Relaxed structures from a DFT study of a vacancy of Al in Al2O3 (R-3c)

They can include metastable forms and reference structures, such as a clean host or a free molecule. Learned potentials proposed many of the starting structures, and made any amorphous part.

A periodic cell (Al75O114, charge -1, net moment 2 μB), relaxed in HSEsol:
189
Lattice="4.73 10.9236 -4.3021 7.0951 -9.5581 -4.3021 -11.8251 -1.3654 -4.3021" pbc="T T T"
O -0.727 -1.475 -11.831
O 1.64 0.114 -11.837
O -0.919 1.368 -11.837
Al -0.004 0.003 -10.99
Al -0.004 -2.732 -10.513
Al -2.366 1.368 -10.512
Al 2.363 1.365 -10.516
O -1.645 -5.35 -9.673
O -3.817 -4.085 -9.665
O 0.913 -4.1 -9.68
O -1.644 -2.84 -9.676
O 3.08 -2.845 -9.691
O -4.011 -1.255 -9.676
O 0.719 -1.256 -9.689
O 5.455 -1.254 -9.689
O -1.452 -0.003 -9.69
O 3.283 -0.004 -9.698
O -4.007 1.257 -9.678
O 0.72 1.252 -9.697
O 5.457 1.252 -9.69
O 3.089 2.844 -9.698
O -1.642 2.851 -9.689
O -3.81 4.097 -9.68
O 0.916 4.098 -9.687
O -1.642 5.355 -9.679
Al -4.732 -5.456 -8.838
Al -0.007 -5.458 -8.839
Al -2.367 -1.357 -8.843
Al 2.36 -1.356 -8.844
Al 7.087 -1.371 -8.84
Al -4.737 2.737 -8.845
Al 0.009 2.728 -8.842
Al 4.721 2.722 -8.844
Al -2.362 6.817 -8.828
Al -4.733 -8.181 -8.378
Al -2.369 -4.096 -8.366
Al 2.365 -4.098 -8.368
Al -4.746 0.008 -8.379
Al 0.014 0.011 -8.353
Al 4.711 0.005 -8.353
Al 9.453 -0.001 -8.354
Al -2.362 4.093 -8.367
Al 2.366 4.076 -8.35
Al -4.743 8.191 -8.348
O 3.822 -1.405 -7.575
O -0.767 1.486 -7.582
O 4.035 4.009 -7.583
O -0.918 -9.566 -7.536
O -3.087 -8.304 -7.537
O -5.459 -6.709 -7.522
O -0.723 -6.716 -7.529
O -3.286 -5.453 -7.519
O 1.447 -5.462 -7.529
O -5.459 -4.198 -7.524
O -0.728 -4.206 -7.527
O 4.004 -4.216 -7.532
O -3.098 -2.615 -7.526
O 1.633 -2.633 -7.536
O 6.376 -2.624 -7.53
O -0.925 -1.362 -7.531
O 8.54 -1.357 -7.522
O -5.675 -1.339 -7.523
O -3.103 -0.113 -7.531
O 1.645 -0.126 -7.547
O 6.368 -0.117 -7.531
O -5.451 1.486 -7.521
O 4.013 1.479 -7.548
O 8.732 1.479 -7.526
O -3.288 2.736 -7.531
O 1.435 2.732 -7.548
O 6.19 2.729 -7.538
O -5.46 3.988 -7.532
O -0.732 3.996 -7.534
O 8.734 3.987 -7.529
O -7.817 5.58 -7.527
O -3.091 5.573 -7.53
O 1.645 5.575 -7.53
O -5.649 6.825 -7.524
O -0.917 6.826 -7.525
O -3.091 8.084 -7.54
Al -7.093 -6.826 -6.692
Al -2.368 -6.826 -6.688
Al 2.37 -6.826 -6.693
Al -4.727 -2.736 -6.682
Al -0.002 -2.727 -6.695
Al 4.73 -2.738 -6.703
Al 9.459 -2.729 -6.691
Al -7.08 1.437 -6.653
Al -2.366 1.365 -6.7
Al 7.087 1.363 -6.695
Al -4.735 5.459 -6.693
Al 0.006 5.456 -6.682
Al 4.722 5.454 -6.694
Al -2.363 9.556 -6.685
Al 2.364 1.365 -6.496
Al 2.366 -9.559 -6.209
Al -4.73 -5.463 -6.21
Al 0 -5.466 -6.21
Al 4.744 -5.47 -6.218
Al -7.078 -1.389 -6.175
Al -2.365 -1.362 -6.213
Al 2.361 -1.373 -6.24
Al 7.089 -1.367 -6.212
Al -9.492 2.734 -6.238
Al -4.715 2.738 -6.215
Al -0.001 2.736 -6.236
Al 4.73 2.733 -6.24
Al -2.365 6.824 -6.205
Al 2.373 6.801 -6.195
Al 7.089 6.807 -6.217
O 3.112 0.025 -5.468
O 0.825 1.368 -5.495
O 3.148 2.675 -5.486
O 3.094 -8.084 -5.379
O 0.926 -6.834 -5.389
O 5.65 -6.835 -5.379
O -1.643 -5.571 -5.385
O 3.096 -5.579 -5.38
O -8.735 -3.996 -5.37
O -4.006 -3.983 -5.371
O 0.725 -3.988 -5.377
O 5.455 -3.986 -5.377
O -6.174 -2.741 -5.368
O -1.452 -2.73 -5.376
O 3.282 -2.749 -5.388
O -8.746 -1.469 -5.411
O -4.011 -1.48 -5.379
O 0.715 -1.483 -5.385
O 5.451 -1.482 -5.378
O -6.363 0.109 -5.352
O -1.65 0.111 -5.38
O -8.523 1.365 -5.381
O -3.815 1.364 -5.377
O 5.652 1.361 -5.386
O -6.354 2.627 -5.363
O -1.656 2.624 -5.389
O -4.005 4.211 -5.379
O 0.718 4.212 -5.38
O 5.472 4.214 -5.394
O 3.283 5.443 -5.372
O -1.448 5.466 -5.377
O 0.724 6.723 -5.382
O 5.454 6.718 -5.38
O 3.088 8.304 -5.377
O 0.916 9.556 -5.374
O 7.808 -5.563 -5.34
Al -9.46 0.012 -4.552
Al 4.635 0.003 -4.613
Al 0.047 0.083 -4.612
Al 4.727 -8.184 -4.534
Al -2.358 -4.104 -4.534
Al 2.371 -4.103 -4.548
Al -4.721 0.001 -4.534
Al 2.366 3.921 -4.529
Al -2.357 4.099 -4.541
Al 4.726 8.183 -4.534
Al 2.361 -6.83 -4.067
Al -4.722 -2.736 -4.051
Al 0.01 -2.726 -4.077
Al 4.728 -2.725 -4.075
Al -2.353 1.365 -4.068
Al 0.034 5.448 -4.058
Al 4.704 5.452 -4.078
Al -7.091 1.36 -4.047
O 1.645 -5.35 -3.231
O -0.912 -4.089 -3.227
O 3.815 -4.094 -3.226
O 1.647 -2.853 -3.224
O -3.08 -2.839 -3.226
O -5.448 -1.258 -3.225
O 4.005 -1.253 -3.22
O -0.687 -1.25 -3.22
O 1.333 -0.178 -3.21
O -3.273 -0.007 -3.226
O -0.719 1.246 -3.226
O 4.212 1.249 -3.21
O -5.446 1.251 -3.222
O -3.088 2.836 -3.229
O 1.623 2.936 -3.172
O -0.926 4.099 -3.226
O 3.831 4.102 -3.216
O 1.643 5.393 -3.213
Al -2.368 -1.374 -2.378
Al 2.404 -1.423 -2.357
Al 0.039 2.728 -2.43
Al -0.033 0.01 -1.87
O 0.917 -1.371 -1.052
O -1.656 -0.116 -1.066
O 0.728 1.468 -1.079

A periodic cell (Al75O114, charge -2, net moment 1 μB), relaxed in HSEsol:
189
Lattice="4.73 10.9236 -4.3021 7.0951 -9.5581 -4.3021 -11.8251 -1.3654 -4.3021" pbc="T T T"
O 1.641 0.1 -11.861
O -0.729 -1.493 -11.835
O -0.917 1.373 -11.725
Al 0.015 -0.042 -11.003
Al -0.001 2.73 -10.755
Al 0.007 -2.737 -10.517
Al -2.391 1.33 -10.513
Al 2.41 1.361 -10.512
O 0.722 1.259 -9.799
O -1.637 2.853 -9.8
O 0.92 4.091 -9.792
O -1.618 -5.35 -9.695
O -3.821 -4.106 -9.664
O 0.923 -4.098 -9.687
O -1.642 -2.847 -9.68
O 3.083 -2.834 -9.681
O -4.003 -1.261 -9.669
O 0.723 -1.258 -9.697
O 5.458 -1.248 -9.672
O -1.458 -0.012 -9.662
O 3.291 -0.007 -9.677
O -4.017 1.251 -9.678
O 5.458 1.26 -9.67
O 3.103 2.841 -9.665
O -3.819 4.102 -9.698
O -1.65 5.369 -9.659
Al -4.761 -5.491 -8.76
Al 0.012 -5.461 -8.845
Al -2.348 -1.359 -8.821
Al 2.341 -1.356 -8.844
Al 7.099 -1.367 -8.832
Al -4.709 2.748 -8.847
Al 4.719 2.745 -8.826
Al -2.376 6.813 -8.819
Al -2.368 -4.093 -8.373
Al 2.376 -4.092 -8.375
Al -4.729 -0.003 -8.364
Al 4.731 0.001 -8.36
Al 9.455 0.028 -8.366
Al -0.02 0.15 -8.378
Al -2.226 4.038 -8.375
Al 2.244 4.002 -8.372
Al -4.726 8.205 -8.383
O -3.275 -5.452 -7.564
O 1.641 -0.103 -7.553
O -3.275 2.726 -7.554
O 8.725 3.994 -7.559
O -0.918 -9.56 -7.518
O -0.711 -6.71 -7.537
O 1.448 -5.456 -7.536
O -5.464 -4.194 -7.511
O -0.722 -4.203 -7.539
O 4.005 -4.199 -7.523
O -3.093 -2.624 -7.521
O 1.64 -2.62 -7.534
O 6.379 -2.618 -7.512
O -5.656 -1.363 -7.521
O -0.92 -1.358 -7.534
O 3.813 -1.368 -7.528
O 8.547 -1.361 -7.522
O -3.111 -0.124 -7.514
O 6.373 -0.117 -7.521
O -5.451 1.476 -7.532
O 4.024 1.465 -7.514
O 8.731 1.477 -7.515
O 6.18 2.732 -7.527
O -5.454 3.986 -7.536
O 3.994 3.979 -7.532
O -7.823 5.565 -7.533
O -3.08 5.57 -7.532
O 1.632 5.57 -7.549
O -5.647 6.823 -7.541
O -0.914 6.851 -7.507
O -3.092 8.084 -7.524
O -3.099 -8.289 -7.442
O -5.442 -6.702 -7.43
O -0.777 1.407 -7.426
O 1.534 2.722 -7.418
O -0.758 4.065 -7.423
Al -7.144 -6.82 -6.703
Al -2.333 -6.789 -6.695
Al 2.371 -6.827 -6.698
Al -4.735 -2.714 -6.682
Al -0.008 -2.713 -6.709
Al 4.731 -2.729 -6.69
Al 9.461 -2.72 -6.678
Al -7.073 1.347 -6.692
Al -2.365 1.359 -6.675
Al 2.367 1.366 -6.671
Al 7.093 1.362 -6.694
Al 4.721 5.443 -6.713
Al -4.711 5.461 -6.711
Al -0.004 5.461 -6.673
Al -2.357 9.559 -6.69
Al -0.004 2.727 -6.418
Al -9.362 2.721 -6.276
Al 2.377 -9.539 -6.195
Al 0.006 -5.454 -6.213
Al 4.724 -5.46 -6.235
Al -4.751 -5.424 -6.173
Al -7.118 -1.37 -6.196
Al -2.363 -1.365 -6.209
Al 2.358 -1.359 -6.223
Al 7.098 -1.372 -6.2
Al -4.72 2.734 -6.224
Al 4.73 2.729 -6.214
Al -2.366 6.826 -6.207
Al 2.362 6.823 -6.218
Al 7.083 6.828 -6.215
O 5.59 -6.806 -5.493
O 7.858 -5.435 -5.531
O 3.105 -8.07 -5.378
O 0.917 -6.827 -5.383
O -1.637 -5.569 -5.396
O 3.073 -5.558 -5.395
O -8.74 -3.985 -5.381
O -4.005 -3.973 -5.37
O 0.721 -3.979 -5.383
O 5.454 -3.986 -5.351
O -6.186 -2.731 -5.366
O -1.454 -2.741 -5.377
O 3.278 -2.726 -5.379
O -8.751 -1.47 -5.374
O -4.015 -1.478 -5.37
O 0.714 -1.479 -5.391
O 5.453 -1.475 -5.369
O -6.377 0.109 -5.372
O 3.098 0.099 -5.38
O -8.558 1.373 -5.353
O -3.831 1.361 -5.384
O 0.93 1.363 -5.37
O 5.652 1.361 -5.372
O -6.369 2.614 -5.384
O -1.651 2.609 -5.374
O -4.004 4.217 -5.391
O 0.716 4.225 -5.367
O 5.461 4.21 -5.382
O 3.27 5.451 -5.37
O 0.733 6.723 -5.364
O 5.441 6.711 -5.385
O 3.084 8.303 -5.377
O 0.918 9.562 -5.37
O -1.677 0.079 -5.336
O 3.134 2.599 -5.332
O -1.461 5.502 -5.328
Al -0.007 0.021 -4.565
Al -2.347 4.081 -4.561
Al 2.336 4.056 -4.582
Al 4.859 -8.091 -4.535
Al -2.36 -4.121 -4.536
Al 2.358 -4.097 -4.547
Al -9.594 0.044 -4.532
Al -4.729 0.005 -4.529
Al 4.723 0.005 -4.533
Al 4.724 8.192 -4.546
Al 2.376 -6.841 -4.086
Al -4.731 -2.727 -4.05
Al -0.008 -2.725 -4.071
Al 4.723 -2.724 -4.065
Al -7.11 1.351 -4.059
Al -2.358 1.377 -4.067
Al 2.34 1.365 -4.055
Al -0.012 5.443 -4.065
Al 4.732 5.457 -4.079
O 1.452 -0.039 -3.265
O -3.123 2.856 -3.272
O 1.637 -5.354 -3.239
O -0.919 -4.101 -3.227
O 3.801 -4.084 -3.234
O -3.088 -2.841 -3.22
O 1.634 -2.848 -3.231
O -0.729 -1.267 -3.222
O 4.004 -1.257 -3.222
O -5.452 -1.248 -3.22
O -3.29 0.007 -3.215
O -0.73 1.231 -3.246
O 4 1.246 -3.213
O -5.463 1.255 -3.226
O 1.65 2.857 -3.226
O -0.91 4.099 -3.218
O 3.839 4.089 -3.231
O 1.63 5.348 -3.192
Al -2.362 -1.357 -2.385
Al 2.358 -1.364 -2.393
Al -0.04 2.676 -2.3
Al 0.007 -0.002 -1.933
O 0.762 1.444 -1.202
O 0.912 -1.381 -1.088
O -1.626 -0.101 -1.054

A periodic cell (Al75O114, charge -3), relaxed in HSEsol:
189
Lattice="4.73 10.9236 -4.3021 7.0951 -9.5581 -4.3021 -11.8251 -1.3654 -4.3021" pbc="T T T"
O 1.646 0.094 -11.852
O -0.727 -1.49 -11.838
O -0.92 1.369 -11.719
Al 0.018 -0.042 -11.002
Al -0.001 2.731 -10.755
Al 0.004 -2.739 -10.519
Al -2.393 1.328 -10.509
Al 2.41 1.36 -10.509
O 0.719 1.253 -9.792
O -1.64 2.846 -9.792
O 0.919 4.093 -9.792
O -1.62 -5.341 -9.698
O -3.812 -4.107 -9.676
O 0.923 -4.098 -9.688
O -1.64 -2.841 -9.685
O 3.082 -2.833 -9.682
O -4.005 -1.26 -9.667
O 0.722 -1.261 -9.696
O 5.457 -1.248 -9.672
O -1.46 -0.013 -9.658
O 3.292 -0.009 -9.673
O -4.019 1.249 -9.673
O 5.458 1.258 -9.667
O 3.106 2.838 -9.658
O -3.819 4.101 -9.696
O -1.647 5.367 -9.658
Al 0.002 -5.461 -8.851
Al -4.71 -5.615 -8.833
Al -2.349 -1.363 -8.822
Al 2.34 -1.357 -8.842
Al 7.1 -1.373 -8.832
Al -4.711 2.748 -8.842
Al 4.719 2.744 -8.822
Al -2.372 6.811 -8.822
Al -2.382 -4.099 -8.387
Al 2.374 -4.096 -8.376
Al -4.733 -0.001 -8.358
Al 4.731 -0.002 -8.358
Al 9.455 0.025 -8.367
Al -0.021 0.153 -8.376
Al -2.223 4.037 -8.376
Al 2.242 4.002 -8.376
Al -4.724 8.208 -8.387
O -3.271 -5.449 -7.55
O 1.642 -0.104 -7.552
O -3.276 2.726 -7.552
O 8.718 3.988 -7.55
O 1.633 5.57 -7.552
O -0.912 -9.563 -7.512
O -0.712 -6.711 -7.536
O 1.444 -5.456 -7.536
O -5.453 -4.201 -7.512
O -0.726 -4.202 -7.541
O 3.995 -4.196 -7.524
O -3.091 -2.621 -7.524
O 1.638 -2.62 -7.535
O 6.382 -2.619 -7.515
O -5.654 -1.364 -7.521
O -0.919 -1.355 -7.532
O 3.814 -1.371 -7.527
O 8.548 -1.356 -7.526
O -3.111 -0.122 -7.511
O 6.372 -0.118 -7.521
O -5.46 1.478 -7.527
O 4.025 1.463 -7.511
O 8.729 1.474 -7.512
O 6.18 2.73 -7.524
O -5.454 3.987 -7.535
O 3.997 3.978 -7.532
O -7.812 5.573 -7.536
O -3.08 5.569 -7.532
O -5.642 6.825 -7.541
O -0.915 6.851 -7.511
O -3.09 8.083 -7.524
O -3.091 -8.309 -7.417
O -5.45 -6.715 -7.417
O -0.778 1.408 -7.422
O 1.534 2.719 -7.422
O -0.757 4.065 -7.422
Al -7.141 -6.822 -6.7
Al -2.338 -6.79 -6.7
Al 2.368 -6.828 -6.698
Al -4.735 -2.724 -6.689
Al -0.011 -2.714 -6.711
Al 4.735 -2.737 -6.686
Al 9.458 -2.734 -6.698
Al -7.103 1.364 -6.686
Al -2.365 1.362 -6.666
Al 2.367 1.368 -6.666
Al 7.09 1.358 -6.689
Al 4.719 5.444 -6.711
Al -4.71 5.461 -6.711
Al -0.004 5.462 -6.666
Al -2.357 9.558 -6.689
Al -0.001 2.731 -6.412
Al 2.375 -9.541 -6.196
Al 0.004 -5.455 -6.217
Al 4.727 -5.465 -6.24
Al -4.749 -5.42 -6.206
Al -7.116 -1.366 -6.196
Al -2.364 -1.363 -6.209
Al 2.359 -1.36 -6.22
Al 7.104 -1.383 -6.196
Al -9.462 2.734 -6.24
Al -4.723 2.732 -6.22
Al 4.726 2.731 -6.209
Al -2.364 6.824 -6.209
Al 2.362 6.82 -6.22
Al 7.086 6.827 -6.217
O 5.56 -6.816 -5.485
O 7.872 -5.505 -5.485
O 3.097 -8.075 -5.374
O 0.914 -6.827 -5.383
O -1.635 -5.571 -5.394
O 3.069 -5.56 -5.396
O -8.736 -3.987 -5.382
O -4.004 -3.972 -5.371
O 0.722 -3.978 -5.386
O 5.452 -3.993 -5.354
O -6.185 -2.729 -5.365
O -1.454 -2.741 -5.38
O 3.28 -2.726 -5.379
O -8.747 -1.473 -5.374
O -4.014 -1.477 -5.37
O 0.712 -1.478 -5.391
O 5.456 -1.477 -5.371
O -6.372 0.109 -5.371
O 3.099 0.099 -5.382
O -8.55 1.37 -5.354
O -3.829 1.362 -5.382
O 0.931 1.362 -5.374
O 5.65 1.359 -5.37
O -6.366 2.618 -5.379
O -1.652 2.608 -5.374
O -4.002 4.217 -5.391
O 0.719 4.222 -5.374
O 5.465 4.208 -5.38
O 3.288 5.452 -5.391
O 0.729 6.731 -5.382
O 5.449 6.711 -5.386
O 3.085 8.3 -5.379
O 0.915 9.559 -5.371
O -1.675 0.08 -5.331
O 3.132 2.606 -5.331
O -1.459 5.506 -5.331
Al -0.005 0.031 -4.555
Al -2.337 4.084 -4.555
Al 2.34 4.077 -4.555
Al 4.852 -8.099 -4.531
Al -2.361 -4.122 -4.54
Al 2.363 -4.095 -4.549
Al -4.727 0.008 -4.53
Al 4.72 -0.001 -4.53
Al -9.603 0.058 -4.531
Al 4.729 8.19 -4.549
Al 2.375 -6.841 -4.085
Al -4.73 -2.729 -4.056
Al -0.006 -2.724 -4.074
Al 4.754 -2.74 -4.065
Al -7.115 1.348 -4.065
Al 4.726 5.453 -4.074
Al -2.341 1.384 -4.049
Al 2.335 1.377 -4.049
Al 0.004 5.43 -4.049
O 1.458 -0.045 -3.274
O -3.133 2.855 -3.274
O 1.674 5.382 -3.274
O 1.636 -5.355 -3.239
O -0.916 -4.098 -3.233
O 3.802 -4.088 -3.234
O -3.086 -2.839 -3.225
O 1.637 -2.849 -3.234
O -0.73 -1.269 -3.222
O 4.012 -1.264 -3.224
O -5.45 -1.249 -3.219
O -3.289 0.009 -3.213
O -0.72 1.239 -3.23
O 4.001 1.244 -3.213
O -5.466 1.253 -3.224
O 1.651 2.853 -3.23
O -0.932 4.1 -3.23
O 3.828 4.099 -3.222
Al -2.363 -1.358 -2.384
Al 2.363 -1.363 -2.396
Al -0.001 2.731 -2.193
Al 0.003 -0.001 -1.938
O 0.756 1.396 -1.183
O 0.914 -1.389 -1.094
O -1.634 -0.109 -1.052
